Relaxed surfaces of Si2CuAlAs4 (I-4)

Miller indices refer to the conventional cell with roughly a = 5.5 Å, c = 10.9 Å. A slab's termination, or an adsorbate's site, needn't be the most stable one. Unless it was free, the lattice is the bulk crystal's, which may come from another functional.

A (110) slab (3 Al, 12 As, 3 Cu and 6 Si atoms), relaxed in r2SCAN with the first 8 atoms held:
24
Lattice="6.7241 0 0 -2.1325 6.377 0 0 0 24.0226" pbc="T T F"
Si 0 0 11.002
As 2.262 0.722 10.999
Al 2.296 3.188 11.002
As 4.624 4.003 11.006
As 5.579 0.829 12.91
Si 3.362 0 12.967
Cu -1.066 3.188 12.967
As 1.147 4.012 13.024
As 2.351 0.774 6.479
As 4.654 3.753 7.011
Al -1.666 6.162 7.609
Si 2.628 2.67 7.721
Cu 3.133 0.297 8.769
Si -0.991 3.197 9.04
As 1.206 4.111 8.961
As 5.559 0.819 9.099
As 2.289 0.832 14.894
As 4.521 3.987 14.909
Al 6.649 0.079 15.035
Si 2.279 3.216 14.964
Si -0.753 2.904 16.346
Cu 1.66 6.191 16.362
As 1.262 3.919 16.937
As 5.757 0.805 17.181

A (001) slab (6 Al, 24 As, 6 Cu and 12 Si atoms), relaxed in r2SCAN with the first 16 atoms held:
48
Lattice="7.858 0 0 0 7.858 0 0 0 29.1953" pbc="T T F"
Si 1.965 1.965 12.527
Cu 5.894 1.965 12.527
Cu 1.965 5.894 12.527
Si 5.894 5.894 12.527
As 5.95 0.003 13.842
As 2.021 3.932 13.842
As 5.837 3.926 13.842
As 1.908 7.855 13.842
Si 0 0 15.255
Al 3.929 0 15.255
Al 0 3.929 15.255
Si 3.929 3.929 15.255
As 0.003 1.908 16.669
As 3.926 2.021 16.669
As 3.932 5.837 16.669
As 7.855 5.95 16.669
Si 5.024 1.982 7.434
Si 2.834 5.876 7.434
Cu 2.806 2.036 7.64
Cu 5.052 5.822 7.64
As 6.104 3.863 8.236
As 1.754 3.995 8.236
As 5.851 0.024 8.414
As 2.007 7.834 8.414
Al 3.929 3.929 9.58
Al 0 0 9.82
Si 0 3.929 9.825
Si 3.929 0 9.87
As 3.943 1.976 11.202
As 7.852 2.018 11.215
As 0.006 5.84 11.215
As 3.915 5.882 11.202
Cu 1.965 1.963 18.015
Si 5.894 1.963 17.978
Si 1.964 5.895 17.978
Cu 5.893 5.895 18.015
As 5.852 0.043 19.309
As 5.936 3.886 19.306
As 1.922 3.972 19.306
As 2.006 7.815 19.309
Si 3.929 0 20.726
Si 0 3.929 20.725
Al 0 0 20.796
Al 3.929 3.929 20.793
As 3.226 1.891 22.116
As 0.705 2.04 22.116
As 7.153 5.819 22.116
As 4.632 5.967 22.116

A (102) slab (6 Al, 24 As, 6 Cu and 12 Si atoms), relaxed in r2SCAN with the first 16 atoms held:
48
Lattice="5.5565 0 0 0 15.5757 0 0 0 23.9996" pbc="T T F"
Si 2.778 1.841 11.025
Si 2.778 5.735 11.025
As 4.21 7.621 11.016
Al 2.778 9.629 11.025
As 4.205 11.641 11.03
Cu 2.778 13.523 11.025
As 4.125 15.462 10.963
As 4.13 3.792 11.09
As 1.347 5.692 12.91
As 1.427 1.871 12.977
Cu 0 3.753 12.971
Si 0 7.647 12.971
As 1.351 9.598 13.036
Si 0 11.541 12.971
As 1.432 13.426 12.963
Al 0 15.435 12.971
As 4.125 7.726 6.581
As 4.369 3.983 6.854
As 4.381 15.54 6.964
As 4.333 11.491 7.109
Cu 3.326 2.006 7.602
Si 3.35 5.849 7.684
Si 3.287 9.491 7.783
Al 3.202 13.607 7.765
Cu 5.184 7.728 8.811
As 1.458 1.828 9.042
Al 5.526 3.807 8.98
Si 5.484 15.556 8.994
As 1.413 5.912 9.078
As 1.304 9.521 9.06
Si 0.055 11.59 9.093
As 1.282 13.581 9.197
As 4.051 3.667 14.805
Si 2.741 1.677 14.947
Al 2.811 5.758 14.909
As 4.203 7.802 14.892
As 4.059 11.443 14.877
Si 2.725 13.463 15.013
As 4.16 15.373 15.004
Cu 2.433 9.523 15.173
Si 0.391 3.755 16.032
Si 0.56 7.81 16.262
Al 0.485 11.467 16.391
Cu 0.48 15.378 16.398
As 1.47 1.89 16.888
As 1.409 5.704 16.932
As 1.674 13.448 17.063
As 1.462 9.502 17.444

A (103) slab (8 Al, 32 As, 8 Cu and 16 Si atoms), relaxed in r2SCAN with the first 22 atoms held:
64
Lattice="10.3422 0 0 2.9853 10.7044 0 0 0 26.3142" pbc="T T F"
As 7.274 5.143 11.273
As 8.767 10.495 11.273
Cu 7.944 0.669 11.635
Cu 9.437 6.021 11.635
As 10.919 4.21 11.954
As 12.411 9.562 11.954
Si 2.773 4.995 12.396
Si 4.266 10.347 12.396
As 4.241 3.183 12.841
As 5.734 8.535 12.841
Si 6.451 3.969 13.157
Si 7.944 9.322 13.157
As 7.85 2.093 13.517
As 9.342 7.445 13.517
Al 10.13 2.943 13.918
Al 11.623 8.296 13.918
As 1.304 1.039 14.316
As 2.796 6.392 14.316
Cu 3.466 1.918 14.679
Cu 4.959 7.27 14.679
As 4.948 0.106 14.997
As 6.441 5.459 14.997
As 9.395 10.159 7.476
As 7.568 5.642 7.71
Si 4.43 0.692 7.918
As 1.11 3.737 7.957
As 3.085 9.287 8.116
Al 8.587 0.115 8.443
Al 9.902 5.508 8.51
Cu 5.432 10.212 8.562
As 4.891 2.896 8.776
As 6.737 7.88 8.756
Cu 3.105 4.434 8.951
Si 7.094 3.851 9.303
Si 8.753 8.974 9.399
As 8.644 2.088 9.82
As 10.39 7.391 9.91
Si 10.914 2.809 10.007
Si 12.625 8.191 10.019
As 3.519 6.188 10.448
As 1.972 0.87 10.48
Al 4.237 1.705 10.866
Al 5.789 7.037 10.86
Si 7.149 0.915 15.405
Si 8.606 6.254 15.457
As 10.107 4.452 15.905
As 11.551 9.772 15.886
Si 3.397 10.673 16.226
Si 1.928 5.36 16.259
As 4.959 8.941 16.36
As 3.529 3.579 16.541
Al 7.273 9.451 16.95
Al 5.882 4.204 17.033
Cu 9.521 2.713 17.317
As 7.248 2.137 17.428
Si 4.317 7.174 17.578
As 8.289 7.308 17.573
Si 2.889 1.708 17.661
Cu 10.656 8.807 17.844
As 2.059 6.808 18.111
As 0.684 1.188 18.196
Si 6.586 0.09 18.531
As 6.208 6.145 18.589
As 4.251 0.239 18.905

A (121) slab (5 Al, 20 As, 5 Cu and 10 Si atoms), relaxed in r2SCAN with the first 14 atoms held:
40
Lattice="6.7241 0 0 0.1633 10.3409 0 0 0 25.9264" pbc="T T F"
As 5.741 8.848 10.965
Si 6.724 2.986 11.31
As 4.462 2.319 11.588
Si 5.658 6.681 11.916
As 3.441 5.936 12.283
Al 4.428 0.036 12.522
As 2.264 9.623 12.828
Cu 3.362 3.732 13.127
As 1.149 2.949 13.388
Si 2.296 7.428 13.733
As 6.758 6.761 14.011
Si 1.066 0.783 14.339
As 5.573 0.038 14.706
Al 6.724 4.478 14.944
As 5.711 7.399 7.398
As 4.274 0.709 7.86
Si 0.771 8.734 7.907
As 3.288 4.302 8.21
Al 6.648 0.668 8.288
Cu 5.272 5.432 8.66
Si 4.597 8.873 8.837
As 2.459 8.025 9.265
Si 3.502 2.35 9.418
As 1.308 1.566 9.979
Al 2.447 5.683 10.005
As 6.763 5.179 10.429
Cu 1.232 9.59 10.624
As 4.396 3.744 15.126
As 3.512 7.454 15.817
Cu 5.93 8.146 15.827
Si 4.507 1.685 16.266
As 2.143 0.859 16.462
Si 3.428 5.223 16.66
Al 1.733 8.811 16.837
As 1.248 4.494 17.098
Cu 0.54 2.263 17.46
Si 6.48 6.145 17.759
As 6.55 8.364 18.226
As 5.174 2.323 18.463
As 4.685 4.848 18.643
